Relaxed point defects in KBiO3 (R-3)

Each is one defect in a periodic cell, named by the atoms that it adds and removes. Nearby atoms may have rearranged, and its site needn't be the most stable one. Unless it was free, the lattice is the bulk crystal's, which may come from another functional.

One interstitial O atom (Bi12K12O37, charge -2), loosely relaxed in r2SCAN:
61
Lattice="-2.8467 -8.2177 6.0912 -8.54 1.6435 6.0912 -8.54 -1.6435 -6.0912" pbc="T T T"
K -8.383 -1.791 -3.387
K -8.807 -5.062 -2.64
O -9.751 -7.052 -1.288
O -11.809 -5.015 -1.316
O -12.517 -1.99 -1.242
O -9.533 -2.992 -1.138
O -6.854 -1.685 -1.05
Bi -11.345 -3.345 -0.105
Bi -11.356 -6.628 0.044
Bi -5.641 -3.061 0.03
Bi -14.217 -1.755 0.072
Bi -2.738 -1.575 0.087
Bi -8.574 -1.596 0.196
O -13.072 -3.179 1.135
O -16.057 -1.96 1.067
O -10.28 -8.053 1.177
O -7.553 -7.011 1.225
O -13.128 -6.881 1.17
O -10.747 -4.957 1.189
O -5.235 -4.803 1.198
O -13.638 -0.072 1.22
O -2.105 0.109 1.185
O -10.353 -2.024 1.271
O -4.436 -1.876 1.335
O -8.05 0.112 1.319
O -7.347 -2.821 1.382
K -14.29 -5.06 2.567
K -8.508 -4.891 2.555
K -11.359 0.041 2.577
K -5.747 0.008 2.581
O -14.939 -2.684 3.393
K -14.227 -8.255 3.484
K -8.494 -8.213 3.485
K -5.589 -3.333 3.542
K -11.595 -3.227 3.517
O -14.533 -3.058 4.715
O -17.627 -8.385 4.838
O -15.405 -6.274 4.828
O -3.997 -6.163 4.781
O -12.557 -5.27 4.843
O -6.887 -5.216 4.832
O -9.212 -3.367 4.815
O -6.745 -1.412 4.812
O -9.658 -0.272 4.804
O -6.238 -8.217 4.862
O -9.631 -6.292 4.876
O -12.429 -1.138 4.904
O -12.068 -8.28 4.95
Bi -8.535 -1.683 5.902
Bi -17.102 -6.696 5.997
Bi -11.413 -6.565 6.015
Bi -5.687 -6.537 5.982
Bi -8.559 -4.948 6.139
Bi -14.28 -4.946 6.181
O -7.95 -3.257 7.237
O -10.194 -1.392 7.243
O -7.356 -6.282 7.296
O -10.276 -5.26 7.311
O -13.049 -6.209 7.356
K -11.481 -3.315 8.556
K -11.355 -6.497 9.621

One interstitial O atom (Bi12K12O37, charge -1, atomic moments summing to 0.8 μB), loosely relaxed in r2SCAN:
61
Lattice="-2.8467 -8.2177 6.0912 -8.54 1.6435 6.0912 -8.54 -1.6435 -6.0912" pbc="T T T"
K -8.399 -1.762 -3.407
K -8.803 -5.041 -2.655
O -9.741 -7.031 -1.285
O -11.82 -5.007 -1.311
O -12.518 -1.983 -1.237
O -9.546 -2.987 -1.147
O -6.855 -1.712 -1.06
Bi -11.353 -3.338 -0.102
Bi -11.356 -6.622 0.038
Bi -5.65 -3.064 0.034
Bi -14.22 -1.741 0.068
Bi -2.748 -1.583 0.089
Bi -8.584 -1.604 0.184
O -13.08 -3.164 1.137
O -16.05 -1.962 1.081
O -10.264 -8.028 1.18
O -7.533 -6.993 1.222
O -13.114 -6.9 1.173
O -10.763 -4.951 1.189
O -5.213 -4.817 1.171
O -13.643 -0.056 1.216
O -2.124 0.099 1.188
O -10.351 -2.023 1.269
O -4.455 -1.887 1.336
O -8.05 0.097 1.312
O -7.357 -2.851 1.361
K -14.282 -5.082 2.55
K -8.529 -4.901 2.565
K -11.366 0.031 2.583
K -5.744 0.02 2.583
O -14.905 -2.696 3.405
K -14.225 -8.259 3.487
K -8.497 -8.211 3.487
K -5.603 -3.332 3.545
K -11.568 -3.235 3.52
O -14.471 -3.073 4.702
O -17.624 -8.365 4.837
O -15.391 -6.259 4.832
O -3.995 -6.166 4.783
O -12.565 -5.272 4.85
O -6.888 -5.223 4.835
O -9.199 -3.364 4.821
O -6.754 -1.395 4.814
O -9.672 -0.28 4.809
O -12.055 -8.274 4.943
O -6.245 -8.223 4.869
O -9.639 -6.287 4.878
O -12.452 -1.149 4.909
Bi -8.538 -1.678 5.913
Bi -17.1 -6.681 5.997
Bi -11.409 -6.569 6.021
Bi -5.686 -6.541 5.984
Bi -8.556 -4.946 6.143
Bi -14.273 -4.961 6.182
O -7.958 -3.256 7.246
O -10.203 -1.39 7.247
O -7.351 -6.272 7.3
O -10.278 -5.268 7.312
O -13.056 -6.219 7.356
K -11.476 -3.318 8.566
K -11.358 -6.509 9.623

Bi in place of one O atom (Bi13K12O35, charge +2, atomic moments summing to 0.8 μB), loosely relaxed in r2SCAN:
60
Lattice="-2.8467 -8.2177 6.0912 -8.54 1.6435 6.0912 -8.54 -1.6435 -6.0912" pbc="T T T"
K -8.233 -1.625 -3.48
Bi -11.45 -3.261 -2.869
O -12.571 -1.918 -1.563
O -11.913 -4.906 -1.488
O -9.824 -6.795 -1.271
O -6.706 -1.897 -1.078
Bi -14.183 -1.576 -0.056
Bi -11.504 -6.553 -0.01
Bi -2.632 -1.673 0.032
Bi -5.621 -3.305 0.051
Bi -11.144 -3.176 0.211
Bi -8.383 -1.548 0.325
O -10.347 -7.909 1.124
O -13.29 -6.822 1.105
O -13.655 0.119 1.101
O -7.576 -6.839 1.181
O -12.891 -2.65 1.216
O -15.83 -2.057 1.216
O -11.085 -4.99 1.313
O -5.095 -4.946 1.269
O -2.201 0.007 1.301
O -7.995 0.231 1.259
O -7.045 -2.795 1.487
O -4.215 -2.021 1.557
O -9.949 -2.169 1.702
K -14.049 -4.696 2.444
K -8.651 -4.815 2.517
K -11.441 -0.111 2.526
K -5.89 0.003 2.573
K -16.857 -3.585 3.449
K -8.428 -8.078 3.522
K -14.256 -7.856 3.474
K -5.826 -3.596 3.67
K -11.352 -3.348 3.719
O -17.743 -8.225 4.794
O -9.793 -6.199 4.768
O -4.068 -6.202 4.809
O -15.53 -6.033 4.764
O -7.046 -5.52 4.785
O -12.743 -5.286 4.78
O -12.071 -8.363 4.928
O -6.155 -8.357 4.878
O -9.037 -3.358 4.887
O -14.819 -3.232 4.94
O -6.649 -1.404 4.88
O -9.538 -0.398 4.886
O -12.391 -1.346 5.062
Bi -11.518 -6.559 5.92
Bi -5.758 -6.619 6.024
Bi -17.195 -6.512 5.955
Bi -8.612 -5.036 6.149
Bi -8.374 -1.743 6.051
Bi -14.346 -4.921 6.164
O -13.189 -6.306 7.25
O -10.389 -5.254 7.217
O -7.445 -6.406 7.296
O -7.868 -3.388 7.305
O -10.069 -1.289 7.438
K -11.382 -3.42 8.617
K -11.518 -6.549 9.558
